Relaxed point defects in Cd3BeTe4 (I-42m)

Each is one defect in a periodic cell, named by the atoms that it adds and removes. Nearby atoms may have rearranged, and its site needn't be the most stable one. Unless it was free, the lattice is the bulk crystal's, which may come from another functional.

One Te vacancy (Be6Cd18Te23, charge +2), relaxed in r2SCAN+rVV10:
47
Lattice="3.1524 -9.4571 -6.2452 3.1524 9.4571 -6.2452 9.4571 -3.1524 6.2452" pbc="T T T"
Cd 6.312 -3.216 -9.348
Te 7.725 -4.934 -7.696
Te 4.893 -1.41 -7.727
Te 11.123 -1.425 -7.625
Te 4.905 4.831 -7.633
Be 6.295 -6.321 -6.28
Cd 9.419 -3.239 -6.247
Be 5.929 -0.372 -5.879
Te 4.96 -4.833 -4.851
Te 13.973 -1.487 -4.867
Te 4.823 7.664 -4.868
Te 7.76 -7.657 -4.834
Te 11.216 -4.875 -4.815
Te 7.755 -1.42 -4.818
Te 4.873 1.438 -4.812
Te 11.192 1.375 -4.796
Te 7.684 4.874 -4.798
Cd 6.661 -9.759 -3.497
Cd 2.856 -5.944 -3.514
Cd 9.529 -6.318 -3.117
Cd 6.298 -3.117 -3.069
Cd 12.545 -3.13 -3.086
Cd 3.117 -0.001 -3.108
Cd 9.42 0.029 -3.079
Cd 6.337 3.095 -3.082
Cd 12.63 3.141 -3.085
Cd 9.438 6.312 -3.082
Te 8.138 -4.501 -1.487
Te 10.876 -8.068 -1.425
Te 4.565 -1.712 -1.412
Te 10.86 -1.707 -1.414
Te 1.725 1.749 -1.438
Te 8.065 1.754 -1.387
Te 10.875 4.562 -1.436
Be 9.45 -9.453 -0.029
Cd 12.59 -6.293 -0.037
Be 3.173 -3.152 -0.029
Be 9.482 -3.115 0.026
Cd 6.337 0.008 -0.008
Cd 12.554 -0.007 0.007
Be 9.487 3.171 0.025
Cd 6.691 -5.924 0.369
Te 10.87 -4.58 1.431
Te 8.016 -1.753 1.442
Te 10.872 1.74 1.442
Cd 9.447 -0.009 3.101
Cd 9.466 -3.146 6.171

One Te vacancy (Be6Cd18Te23, charge -2), relaxed in r2SCAN+rVV10:
47
Lattice="3.1524 -9.4571 -6.2452 3.1524 9.4571 -6.2452 9.4571 -3.1524 6.2452" pbc="T T T"
Cd 6.347 -0.032 -12.344
Cd 6.378 -3.048 -9.497
Cd 6.5 1.827 -8.132
Te 11.124 -1.302 -7.766
Te 5.119 4.739 -7.765
Te 7.685 -4.877 -7.746
Te 4.723 -1.564 -7.717
Cd 9.403 -3.066 -6.38
Be 6.013 0.048 -6.431
Be 6.284 -6.246 -6.213
Be 12.628 -0.098 -6.185
Be 6.252 6.284 -6.221
Cd 3.18 -3.361 -6.146
Te 7.636 -1.257 -5.021
Te 7.81 4.776 -4.955
Te 11.152 -4.829 -4.925
Te 7.683 -7.752 -4.833
Te 4.764 1.426 -4.831
Te 11.21 1.441 -4.846
Te 4.807 -5.095 -4.65
Te 14.203 -1.318 -4.679
Te 5.11 7.871 -4.686
Cd 6.276 -3.127 -3.341
Cd 9.442 -6.272 -3.195
Cd 12.639 -3.121 -3.243
Cd 9.426 0.014 -3.213
Cd 6.299 3.161 -3.197
Cd 9.402 6.302 -3.157
Cd 3.085 -0.022 -3.091
Cd 12.709 3.039 -3.065
Cd 6.303 -8.393 -2.323
Te 8.108 -4.408 -1.55
Te 4.577 -1.776 -1.474
Te 10.913 -1.684 -1.496
Te 8.014 1.734 -1.46
Te 10.928 4.594 -1.458
Te 10.809 -8.058 -1.446
Te 1.705 1.752 -1.416
Cd 6.319 -6.407 -0.416
Cd 12.631 0.126 -0.102
Be 9.454 3.199 -0.061
Be 9.52 -3.111 -0.044
Cd 6.26 -0.021 -0.02
Te 10.876 -4.617 1.4
Te 8.051 -1.734 1.404
Te 10.852 1.779 1.394
Cd 9.447 0.023 3.121

One Te vacancy (Be6Cd18Te23, charge +1, atomic moments summing to 0.4 μB), relaxed in r2SCAN+rVV10:
47
Lattice="3.1524 -9.4571 -6.2452 3.1524 9.4571 -6.2452 9.4571 -3.1524 6.2452" pbc="T T T"
Cd 6.33 -3.163 -9.4
Cd 6.61 2.844 -9.331
Te 5.05 4.739 -7.75
Te 7.732 -4.897 -7.717
Te 4.849 -1.451 -7.705
Te 11.05 -1.293 -7.727
Be 6.319 -6.274 -6.27
Cd 9.469 -3.179 -6.312
Be 5.937 -0.353 -5.916
Te 4.88 7.732 -4.853
Te 7.716 -7.687 -4.837
Te 4.896 -4.901 -4.831
Te 11.212 -4.862 -4.842
Te 7.75 -1.416 -4.837
Te 14.042 -1.4 -4.812
Te 4.858 1.439 -4.825
Te 11.178 1.387 -4.805
Te 7.697 4.873 -4.809
Cd 6.099 -9.254 -3.159
Cd 9.498 -6.317 -3.166
Cd 6.271 -3.144 -3.136
Cd 12.587 -3.107 -3.134
Cd 3.106 0.004 -3.104
Cd 9.414 0.024 -3.075
Cd 6.335 3.097 -3.093
Cd 12.691 3.081 -3.084
Cd 9.396 6.363 -3.079
Te 10.851 -8.064 -1.454
Te 8.131 -4.489 -1.513
Te 10.881 4.555 -1.488
Te 4.563 -1.732 -1.434
Te 10.883 -1.707 -1.421
Te 8.036 1.736 -1.372
Te 1.728 1.757 -1.424
Cd 12.611 0.058 -0.063
Be 9.436 -9.46 -0.028
Cd 12.558 -6.358 0.006
Be 3.155 -3.176 -0.042
Be 9.485 -3.118 0.015
Cd 6.289 -0.024 0.022
Be 9.49 3.182 -0.001
Cd 6.635 -5.978 0.267
Te 10.868 -4.584 1.429
Te 8.025 -1.752 1.442
Te 10.879 1.742 1.417
Cd 9.462 -0.004 3.102
Cd 9.424 -3.148 6.205

One Te vacancy (Be6Cd18Te23, charge -3, atomic moments summing to 0.5 μB), relaxed in r2SCAN+rVV10:
47
Lattice="3.1524 -9.4571 -6.2452 3.1524 9.4571 -6.2452 9.4571 -3.1524 6.2452" pbc="T T T"
Cd 6.269 0.046 -12.313
Cd 6.357 -2.994 -9.449
Te 11.129 -1.286 -7.777
Cd 6.808 1.725 -7.847
Te 5.132 4.723 -7.784
Te 7.699 -4.83 -7.746
Te 4.705 -1.515 -7.675
Cd 9.416 -3.026 -6.364
Be 5.959 0.072 -6.302
Cd 3.22 3.27 -6.332
Be 6.314 -6.207 -6.22
Cd 3.193 -3.368 -6.154
Be 12.612 -0.093 -6.186
Be 6.269 6.259 -6.221
Te 7.622 -1.262 -4.966
Te 7.82 4.81 -4.955
Te 7.782 -7.695 -4.897
Te 11.183 -4.79 -4.912
Te 11.177 1.472 -4.926
Te 5.049 7.861 -4.756
Te 14.173 -1.237 -4.654
Te 4.699 1.423 -4.709
Te 4.828 -5.088 -4.647
Cd 6.311 -3.158 -3.289
Cd 9.474 -6.24 -3.178
Cd 12.657 -3.058 -3.214
Cd 9.469 0.039 -3.237
Cd 6.318 3.218 -3.218
Cd 12.689 2.987 -3.075
Cd 9.359 6.299 -3.144
Cd 3.023 -0.043 -3.019
Cd 6.047 -8.745 -2.779
Te 10.821 -8.064 -1.458
Te 8.094 -4.467 -1.496
Te 4.588 -1.778 -1.458
Te 10.899 -1.663 -1.464
Te 8.057 1.774 -1.488
Te 10.946 4.61 -1.465
Te 1.686 1.786 -1.376
Cd 6.179 -6.626 -0.687
Cd 6.318 -0.005 -0.063
Be 9.477 3.229 -0.06
Be 9.511 -3.131 -0.03
Te 10.871 -4.636 1.417
Te 8.051 -1.743 1.413
Te 10.879 1.803 1.398
Cd 9.463 0.031 3.102

One interstitial Te atom (Be6Cd18Te25, charge -2), loosely relaxed in r2SCAN+rVV10:
49
Lattice="3.1524 -9.4571 -6.2452 3.1524 9.4571 -6.2452 9.4571 -3.1524 6.2452" pbc="T T T"
Cd 6.267 -3.051 -9.488
Cd 6.392 3.139 -9.286
Te 7.659 -4.729 -7.751
Te 4.936 -1.378 -7.656
Te 7.84 1.406 -7.611
Te 4.907 4.898 -7.63
Te 11.036 -1.604 -7.107
Be 6.009 -5.979 -6.455
Be 6.339 0.036 -6.213
Be 6.302 6.333 -6.19
Cd 3.237 -3.067 -6.132
Be 12.66 0.014 -6.116
Cd 9.297 -3.333 -5.878
Te 7.254 -7.455 -5.206
Te 14.146 -1.414 -4.761
Te 4.911 1.482 -4.812
Te 7.766 4.948 -4.775
Te 4.917 7.82 -4.832
Te 11.16 -5.112 -4.692
Te 4.862 -4.753 -4.713
Te 7.612 -1.39 -4.661
Te 11.24 1.465 -4.701
Cd 9.274 -6.735 -3.277
Cd 12.702 -3.258 -3.26
Cd 6.481 -9.486 -3.063
Cd 9.486 -0.021 -3.094
Cd 3.169 0.144 -3.051
Cd 6.297 3.237 -3.087
Cd 6.356 -3.193 -2.921
Te 8.191 -4.787 -1.551
Te 11.034 -1.809 -1.568
Te 1.56 1.93 -1.637
Te 8.052 1.764 -1.451
Te 4.51 -1.727 -1.428
Te 10.869 4.665 -1.408
Te 11.014 -7.955 -1.2
Be 9.78 -3.429 -0.213
Cd 0.089 0.105 -0.078
Cd 6.232 0.072 -0.117
Cd 12.575 0.005 -0.012
Be 9.47 3.178 -0.006
Cd 6.38 -6.255 0.063
Te 8.295 -2.137 0.965
Te 10.818 1.711 1.415
Te 11.018 -4.568 1.513
Te 6.093 -0.22 2.584
Cd 9.098 -0.127 2.845
Cd 6.351 -2.974 3.129
Cd 9.488 -6.216 3.19

One interstitial Te atom (Be6Cd18Te25, charge -1, atomic moments summing to 0.6 μB), loosely relaxed in r2SCAN+rVV10:
49
Lattice="3.1524 -9.4571 -6.2452 3.1524 9.4571 -6.2452 9.4571 -3.1524 6.2452" pbc="T T T"
Cd 6.307 -3.069 -9.49
Cd 6.352 3.119 -9.261
Te 7.676 -4.768 -7.737
Te 4.946 -1.355 -7.736
Te 7.854 1.35 -7.702
Te 4.893 4.911 -7.645
Te 11.048 -1.511 -7.226
Be 6.138 -6.035 -6.333
Cd 3.344 -3.2 -6.349
Be 6.334 0.054 -6.266
Be 12.608 0.014 -6.098
Cd 9.303 -3.268 -5.976
Te 7.446 -7.398 -4.945
Te 14.093 -1.397 -4.759
Te 4.88 1.46 -4.847
Te 7.744 4.945 -4.845
Te 4.937 7.825 -4.826
Te 11.166 -4.996 -4.721
Te 4.845 -4.811 -4.718
Te 7.612 -1.375 -4.728
Te 11.209 1.486 -4.724
Cd 12.61 -3.155 -3.179
Cd 3.034 0.115 -3.184
Cd 6.27 3.245 -3.174
Cd 6.643 -9.539 -3.149
Cd 9.372 -6.482 -3.116
Cd 9.443 0.012 -3.136
Cd 6.285 -3.123 -3.009
Cd 9.283 6.293 -2.909
Te 4.432 -1.685 -1.522
Te 10.89 -1.74 -1.481
Te 8.047 1.821 -1.502
Te 1.692 1.902 -1.471
Te 8.065 -4.606 -1.45
Te 10.873 -7.998 -1.271
Te 10.878 4.569 -1.329
Cd 5.939 0.386 -0.387
Be 9.674 -3.351 -0.116
Cd 0.052 0.092 -0.051
Cd 6.316 -6.298 0.008
Be 3.137 -3.089 0.019
Cd 12.578 0.018 -0.027
Be 9.452 3.152 0.048
Te 11.107 -4.753 1.328
Te 10.824 1.7 1.44
Te 8.745 -2.516 1.863
Te 6.327 -0.585 2.12
Cd 9.227 0.023 3.036
Cd 9.502 -6.202 3.15

Te in place of one Be atom (Be5Cd18Te25, charge +1, atomic moments summing to 0.6 μB), relaxed in r2SCAN+rVV10:
48
Lattice="3.1524 -9.4571 -6.2452 3.1524 9.4571 -6.2452 9.4571 -3.1524 6.2452" pbc="T T T"
Cd 6.265 -3.168 -9.399
Te 8.061 1.759 -8.112
Te 7.651 -4.855 -7.654
Te 4.823 -1.452 -7.745
Te 11.18 -1.445 -7.706
Te 4.882 4.9 -7.693
Cd 9.567 -3.298 -6.36
Be 12.568 -0.022 -6.262
Be 6.29 -6.323 -6.249
Cd 15.714 -3.178 -6.241
Be 6.304 6.28 -6.241
Te 6.779 0.444 -5.876
Te 7.773 -7.723 -4.907
Te 4.858 -4.862 -4.9
Te 13.944 -1.462 -4.854
Te 4.847 7.667 -4.857
Te 11.197 -4.967 -4.829
Te 11.162 1.376 -4.828
Te 7.717 4.858 -4.831
Te 8.01 -1.82 -4.513
Te 4.522 1.683 -4.494
Cd 6.44 -9.586 -3.319
Cd 2.988 -6.187 -3.308
Cd 12.546 -3.185 -3.159
Cd 9.434 -6.341 -3.134
Cd 12.561 3.132 -3.134
Cd 6.166 -3.336 -2.994
Cd 2.968 -0.129 -2.986
Cd 9.571 -0.024 -3.021
Cd 6.321 3.257 -3.021
Te 8.059 1.73 -1.474
Te 10.823 -8.083 -1.442
Te 8.14 -4.534 -1.424
Te 10.962 -1.762 -1.36
Te 4.566 -1.749 -1.39
Te 1.663 1.736 -1.379
Te 10.855 4.552 -1.44
Cd 12.549 -6.313 -0.079
Cd 12.522 0.142 -0.061
Cd 6.435 -6.2 0.036
Be 9.501 -3.122 0.038
Cd 6.364 -0.007 -0.048
Be 9.453 3.133 -0.019
Te 10.851 -4.619 1.423
Te 8.039 -1.747 1.416
Te 10.804 1.741 1.444
Cd 6.315 -3.172 3.096
Cd 9.421 -0.026 3.129

Cd in place of one Te atom (Be6Cd19Te23, charge +2), relaxed in r2SCAN+rVV10:
48
Lattice="3.1524 -9.4571 -6.2452 3.1524 9.4571 -6.2452 9.4571 -3.1524 6.2452" pbc="T T T"
Cd 6.32 -3.204 -9.392
Cd 7.23 0.917 -8.039
Te 7.714 -4.931 -7.719
Te 4.834 -1.47 -7.709
Te 11.105 -1.41 -7.66
Te 4.938 4.823 -7.676
Be 6.297 -6.315 -6.288
Cd 9.429 -3.243 -6.284
Be 5.91 -0.378 -5.897
Te 7.737 -7.675 -4.851
Te 4.937 -4.861 -4.852
Te 13.992 -1.453 -4.852
Te 7.751 -1.412 -4.854
Te 4.851 7.694 -4.869
Te 11.209 -4.884 -4.837
Te 4.861 1.441 -4.84
Te 11.177 1.382 -4.815
Te 7.691 4.865 -4.818
Cd 6.434 -9.54 -3.314
Cd 3.105 -6.211 -3.298
Cd 9.502 -6.318 -3.149
Cd 6.281 -3.117 -3.11
Cd 12.543 -3.129 -3.124
Cd 3.107 -0.001 -3.114
Cd 9.413 0.032 -3.089
Cd 6.336 3.093 -3.101
Cd 12.642 3.123 -3.109
Cd 9.431 6.326 -3.107
Te 10.844 -8.086 -1.46
Te 8.127 -4.492 -1.516
Te 10.877 4.56 -1.469
Te 4.562 -1.714 -1.433
Te 10.866 -1.706 -1.433
Te 1.715 1.747 -1.444
Te 8.047 1.744 -1.391
Be 9.426 -9.455 -0.036
Cd 12.511 -6.381 0.025
Be 3.184 -3.166 -0.04
Be 9.477 -3.114 0.002
Cd 6.317 -0.009 -0.004
Cd 12.56 0.025 -0.033
Be 9.486 3.175 -0.004
Cd 6.652 -5.962 0.286
Te 10.861 -4.574 1.421
Te 8.021 -1.753 1.426
Te 10.865 1.741 1.419
Cd 9.452 -0.011 3.087
Cd 9.443 -3.151 6.176

Cd in place of one Te atom (Be6Cd19Te23, charge -2), relaxed in r2SCAN+rVV10:
48
Lattice="3.1524 -9.4571 -6.2452 3.1524 9.4571 -6.2452 9.4571 -3.1524 6.2452" pbc="T T T"
Cd 6.344 -3.04 -9.405
Te 7.76 -4.844 -7.766
Te 10.892 -1.146 -7.837
Te 5.216 4.606 -7.754
Te 4.796 -1.464 -7.647
Cd 7.469 1.33 -7.107
Be 6.364 -6.199 -6.283
Cd 9.432 -3.041 -6.324
Be 12.466 -0.024 -6.298
Cd 3.279 3.181 -6.273
Be 6.346 6.193 -6.187
Be 6.042 -0.124 -6.024
Te 7.8 -7.651 -4.921
Te 4.904 -4.838 -4.854
Te 11.22 -4.804 -4.906
Te 13.946 -1.425 -4.923
Te 7.875 4.841 -4.86
Te 11.255 1.42 -4.763
Te 4.983 7.757 -4.829
Te 7.644 -1.475 -4.733
Te 4.737 1.365 -4.628
Cd 3.617 -6.926 -3.359
Cd 5.8 -8.715 -3.201
Cd 9.501 -6.229 -3.196
Cd 9.473 -0.013 -3.165
Cd 6.373 3.178 -3.207
Cd 12.62 -3.104 -3.112
Cd 6.331 -3.253 -3.017
Cd 12.775 2.948 -2.991
Cd 9.281 6.426 -3.044
Cd 3.035 -0.021 -2.933
Te 10.794 -8.072 -1.485
Te 8.065 1.739 -1.45
Te 10.888 4.554 -1.54
Te 8.204 -4.53 -1.382
Te 4.576 -1.782 -1.374
Te 10.913 -1.688 -1.374
Te 1.662 1.802 -1.329
Cd 6.404 -6.529 -0.411
Cd 12.521 -6.363 -0.045
Cd 6.35 -0.026 -0.023
Be 9.498 3.19 -0.049
Cd 12.559 6.218 0.039
Be 9.536 -3.128 0.088
Te 10.93 1.778 1.388
Te 10.883 -4.624 1.522
Te 8.044 -1.744 1.49
Cd 9.493 0.051 3.1

Cd in place of one Te atom (Be6Cd19Te23, charge -4), relaxed in r2SCAN+rVV10:
48
Lattice="3.1524 -9.4571 -6.2452 3.1524 9.4571 -6.2452 9.4571 -3.1524 6.2452" pbc="T T T"
Cd 6.243 -0.009 -12.301
Cd 6.369 -3.001 -9.404
Te 7.752 -4.869 -7.775
Te 11.145 -1.451 -7.759
Cd 7.103 0.882 -7.702
Te 4.913 4.939 -7.735
Te 4.744 -1.526 -7.609
Cd 9.025 2.743 -7.04
Be 6.339 -6.236 -6.31
Cd 9.438 -3.108 -6.292
Cd 3.294 3.175 -6.304
Be 12.494 -0.132 -6.235
Be 6.228 6.283 -6.188
Be 6.102 -0.226 -5.981
Te 11.103 1.461 -4.982
Te 7.797 4.822 -4.977
Te 7.789 -7.677 -4.95
Te 4.933 -4.785 -4.946
Te 11.245 -4.835 -4.828
Te 14.073 -1.242 -4.792
Te 5.018 7.823 -4.777
Te 7.68 -1.527 -4.683
Te 4.796 1.355 -4.681
Cd 9.432 -6.231 -3.177
Cd 12.745 -3.05 -3.153
Cd 9.548 0.017 -3.221
Cd 6.394 3.202 -3.231
Cd 9.351 6.248 -3.167
Cd 12.508 3.012 -3.148
Cd 6.354 -3.316 -2.987
Cd 3.046 -0.018 -3.01
Cd 6.175 -8.915 -2.86
Cd 3.689 -6.395 -2.912
Te 10.722 -8.156 -1.529
Te 8.102 1.742 -1.479
Te 4.56 -1.777 -1.411
Te 10.938 -1.698 -1.428
Te 1.651 1.769 -1.366
Te 10.883 4.589 -1.438
Te 8.124 -4.638 -1.298
Cd 12.422 -6.431 -0.114
Cd 6.333 -0.004 -0.075
Be 9.533 -3.142 -0.01
Be 9.491 3.174 -0.02
Te 8.046 -1.756 1.409
Te 10.932 1.757 1.418
Te 10.851 -4.618 1.47
Cd 9.464 0.015 3.085

Cd in place of one Te atom (Be6Cd19Te23, charge -1, atomic moments summing to 0.5 μB), relaxed in r2SCAN+rVV10:
48
Lattice="3.1524 -9.4571 -6.2452 3.1524 9.4571 -6.2452 9.4571 -3.1524 6.2452" pbc="T T T"
Cd 6.321 -3.081 -9.398
Te 10.898 -1.114 -7.841
Te 5.2 4.577 -7.795
Te 7.763 -4.833 -7.742
Te 4.888 -1.381 -7.66
Cd 7.622 1.368 -7.121
Be 6.37 -6.211 -6.292
Cd 9.481 -3.047 -6.334
Be 12.504 0.005 -6.324
Cd 3.249 3.182 -6.29
Be 6.317 6.189 -6.267
Cd 9.493 3.11 -6.219
Be 6.143 -0.135 -5.964
Te 7.76 -7.674 -4.899
Te 4.908 -4.835 -4.886
Te 11.212 -4.818 -4.88
Te 13.972 -1.404 -4.919
Te 4.894 7.693 -4.919
Te 7.779 4.933 -4.768
Te 7.703 -1.498 -4.712
Te 4.791 1.388 -4.676
Te 11.262 1.394 -4.742
Cd 5.707 -8.912 -3.362
Cd 3.667 -6.903 -3.381
Cd 9.474 -6.257 -3.185
Cd 12.624 -3.096 -3.132
Cd 9.483 -0.022 -3.11
Cd 6.354 3.158 -3.146
Cd 6.306 -3.261 -3.029
Cd 3.056 -0.029 -3
Cd 12.778 2.974 -3.001
Cd 9.325 6.47 -3.015
Te 10.868 4.546 -1.552
Te 10.838 -8.039 -1.482
Te 8.112 -4.597 -1.367
Te 4.566 -1.778 -1.399
Te 10.9 -1.737 -1.368
Te 8.06 1.729 -1.426
Te 1.694 1.788 -1.377
Cd 12.574 -6.299 -0.063
Cd 6.32 -0.027 -0.014
Be 9.489 3.19 -0.035
Cd 12.536 6.254 -0.031
Be 9.485 -3.165 0.067
Te 10.917 1.763 1.385
Te 10.872 -4.626 1.491
Te 8.033 -1.748 1.469
Cd 9.482 0.032 3.09

Cd in place of one Te atom (Be6Cd19Te23, charge -3, atomic moments summing to 0.5 μB), relaxed in r2SCAN+rVV10:
48
Lattice="3.1524 -9.4571 -6.2452 3.1524 9.4571 -6.2452 9.4571 -3.1524 6.2452" pbc="T T T"
Cd 6.362 -3.026 -9.407
Te 7.762 -4.854 -7.763
Te 10.995 -1.242 -7.829
Te 5.099 4.757 -7.74
Te 4.809 -1.453 -7.646
Cd 7.374 1.313 -7.158
Be 6.362 -6.208 -6.281
Cd 9.447 -3.046 -6.329
Be 12.49 -0.07 -6.293
Cd 3.292 3.201 -6.273
Cd 15.717 -3.229 -6.166
Be 6.288 6.236 -6.174
Be 6.077 -0.158 -5.994
Te 7.784 -7.676 -4.921
Te 4.902 -4.837 -4.876
Te 11.225 -4.813 -4.886
Te 13.99 -1.383 -4.906
Te 7.85 4.849 -4.898
Te 11.241 1.421 -4.817
Te 4.999 7.795 -4.8
Te 7.655 -1.512 -4.705
Te 4.746 1.357 -4.633
Cd 3.617 -6.83 -3.217
Cd 9.484 -6.249 -3.209
Cd 9.495 -0.005 -3.193
Cd 6.382 3.188 -3.225
Cd 12.661 -3.079 -3.135
Cd 9.309 6.366 -3.072
Cd 5.851 -8.734 -3.034
Cd 6.328 -3.289 -3.006
Cd 12.694 2.993 -3.027
Cd 3.04 -0.028 -2.944
Te 10.787 -8.083 -1.492
Te 8.079 1.74 -1.464
Te 10.879 4.562 -1.501
Te 8.213 -4.55 -1.373
Te 4.575 -1.786 -1.376
Te 10.936 -1.676 -1.392
Te 1.664 1.791 -1.335
Cd 6.33 -6.566 -0.52
Cd 12.53 -6.364 -0.075
Cd 6.344 -0.014 -0.036
Be 9.493 3.181 -0.037
Be 9.558 -3.121 0.059
Te 10.919 1.772 1.413
Te 10.884 -4.618 1.499
Te 8.048 -1.754 1.461
Cd 9.477 0.028 3.104

Be in place of one Te atom (Be7Cd18Te23, charge +2), loosely relaxed in r2SCAN+rVV10:
48
Lattice="3.1524 -9.4571 -6.2452 3.1524 9.4571 -6.2452 9.4571 -3.1524 6.2452" pbc="T T T"
Cd 6.333 -3.32 -9.421
Be 6.753 -0.167 -9.265
Cd 6.853 2.497 -9.279
Te 5.08 -1.195 -7.844
Te 5.162 4.631 -7.826
Te 10.977 -1.177 -7.749
Te 7.748 -4.867 -7.643
Cd 9.478 -3.09 -6.309
Cd 3.217 3.242 -6.328
Be 6.332 -6.254 -6.226
Be 6.007 -0.249 -5.851
Te 11.232 -4.794 -4.876
Te 7.726 -7.674 -4.801
Te 7.757 -1.382 -4.785
Te 14.046 -1.286 -4.819
Te 11.193 1.431 -4.778
Te 4.865 1.485 -4.775
Te 4.921 -4.927 -4.721
Te 7.673 4.918 -4.738
Te 4.819 7.909 -4.718
Cd 9.503 -6.222 -3.202
Cd 12.52 -2.99 -3.195
Cd 6.267 -3.088 -3.082
Cd 3.127 0.045 -3.058
Cd 9.439 0.054 -3.037
Cd 6.331 3.114 -3.026
Cd 9.364 6.469 -3.042
Cd 6.006 -8.847 -2.93
Te 10.84 -8.04 -1.526
Te 8.118 -4.476 -1.485
Te 10.885 4.577 -1.533
Te 4.558 -1.684 -1.37
Te 10.89 -1.681 -1.377
Te 1.736 1.782 -1.384
Te 8.037 1.744 -1.333
Be 3.264 -3.315 -0.157
Cd 12.477 -12.536 -0.09
Be 9.392 -9.386 -0.08
Be 9.492 -3.116 0.023
Be 9.499 3.231 -0.022
Cd 6.325 -0.015 0.103
Cd 12.378 -6.609 0.281
Cd 6.63 -5.924 0.351
Te 10.923 -4.553 1.446
Te 10.877 1.746 1.362
Te 8.059 -1.756 1.474
Cd 9.517 -0.002 3.1
Cd 9.621 -6.391 3.199

Be in place of one Te atom (Be7Cd18Te23, charge +4), relaxed in r2SCAN+rVV10:
48
Lattice="3.1524 -9.4571 -6.2452 3.1524 9.4571 -6.2452 9.4571 -3.1524 6.2452" pbc="T T T"
Cd 6.424 -3.213 -9.469
Te 7.75 -4.869 -7.713
Te 4.862 -1.358 -7.669
Te 11.215 -1.399 -7.656
Te 5.082 4.875 -7.671
Be 6.384 -6.313 -6.291
Cd 3.231 -3.343 -6.293
Cd 9.51 -3.2 -6.315
Be 3.205 0.058 -6.292
Be 6.058 -0.345 -5.882
Te 7.868 -7.637 -4.887
Te 11.264 -4.877 -4.893
Te 14.102 -1.448 -4.915
Te 4.869 1.435 -4.882
Te 11.375 1.454 -4.865
Te 4.925 7.731 -4.877
Te 5.106 -4.839 -4.82
Te 7.876 -1.401 -4.836
Te 7.76 4.859 -4.83
Cd 6.752 -9.683 -3.489
Cd 3.011 -5.986 -3.509
Cd 12.6 -3.09 -3.287
Cd 9.606 -6.304 -3.16
Cd 9.515 0.195 -3.243
Cd 6.426 -3.08 -3.076
Cd 3.221 0.009 -2.964
Cd 12.725 3.113 -3.034
Cd 6.437 3.211 -3.017
Te 10.944 -8.082 -1.505
Te 8.27 -4.474 -1.528
Te 10.976 4.607 -1.493
Te 4.692 -1.721 -1.398
Te 11.035 -1.683 -1.395
Te 8.159 1.739 -1.424
Te 1.793 1.799 -1.448
Be 9.56 -9.456 -0.084
Cd 0.106 0.02 -0.11
Be 9.573 3.221 -0.056
Be 3.274 -3.109 -0.003
Be 9.539 -3.089 -0.001
Cd 6.433 0.018 -0.011
Cd 12.624 0.25 -0.048
Cd 6.785 -5.882 0.312
Te 11.075 -4.515 1.344
Te 8.099 -1.757 1.413
Te 10.875 1.803 1.441
Cd 6.343 -3.125 3.122
Cd 9.518 -0.038 3.063

Be in place of one Te atom (Be7Cd18Te23, charge -4), loosely relaxed in r2SCAN+rVV10:
48
Lattice="3.1524 -9.4571 -6.2452 3.1524 9.4571 -6.2452 9.4571 -3.1524 6.2452" pbc="T T T"
Cd 6.258 -0.012 -12.388
Cd 6.372 -3.036 -9.405
Cd 9.025 0.384 -8.982
Cd 6.717 2.79 -9.043
Te 11.176 -1.372 -7.771
Te 4.947 4.923 -7.764
Te 7.738 -4.865 -7.698
Te 4.905 -1.387 -7.654
Be 7.381 1.156 -7.577
Cd 8.963 2.664 -6.762
Cd 9.493 -3.072 -6.301
Cd 3.286 3.196 -6.314
Be 6.321 -6.255 -6.215
Be 12.563 -0.076 -6.245
Be 6.385 0.037 -6.2
Be 6.249 6.309 -6.236
Te 11.18 1.455 -4.916
Te 7.767 4.89 -4.92
Te 7.675 -7.756 -4.809
Te 4.845 -4.893 -4.817
Te 11.203 -4.869 -4.817
Te 7.71 -1.468 -4.757
Te 14.079 -1.3 -4.819
Te 4.879 1.404 -4.773
Te 4.982 7.804 -4.824
Cd 12.717 -3.086 -3.171
Cd 9.535 0.015 -3.209
Cd 6.349 3.227 -3.203
Cd 9.384 6.305 -3.154
Cd 9.374 -6.262 -3.143
Cd 6.369 -3.27 -3.079
Cd 3.127 0.04 -3.099
Cd 12.587 3.085 -3.15
Te 10.816 -8.064 -1.477
Te 4.576 -1.749 -1.457
Te 8.061 1.736 -1.472
Te 10.862 4.573 -1.453
Te 10.93 -1.708 -1.437
Te 1.7 1.762 -1.394
Te 8.027 -4.648 -1.297
Cd 12.633 -6.332 -0.121
Be 9.499 -3.162 -0.035
Cd 6.269 0.034 -0.02
Be 9.465 3.16 -0.014
Te 10.895 -4.586 1.421
Te 8.052 -1.733 1.396
Te 10.921 1.748 1.414
Cd 9.458 0.018 3.107
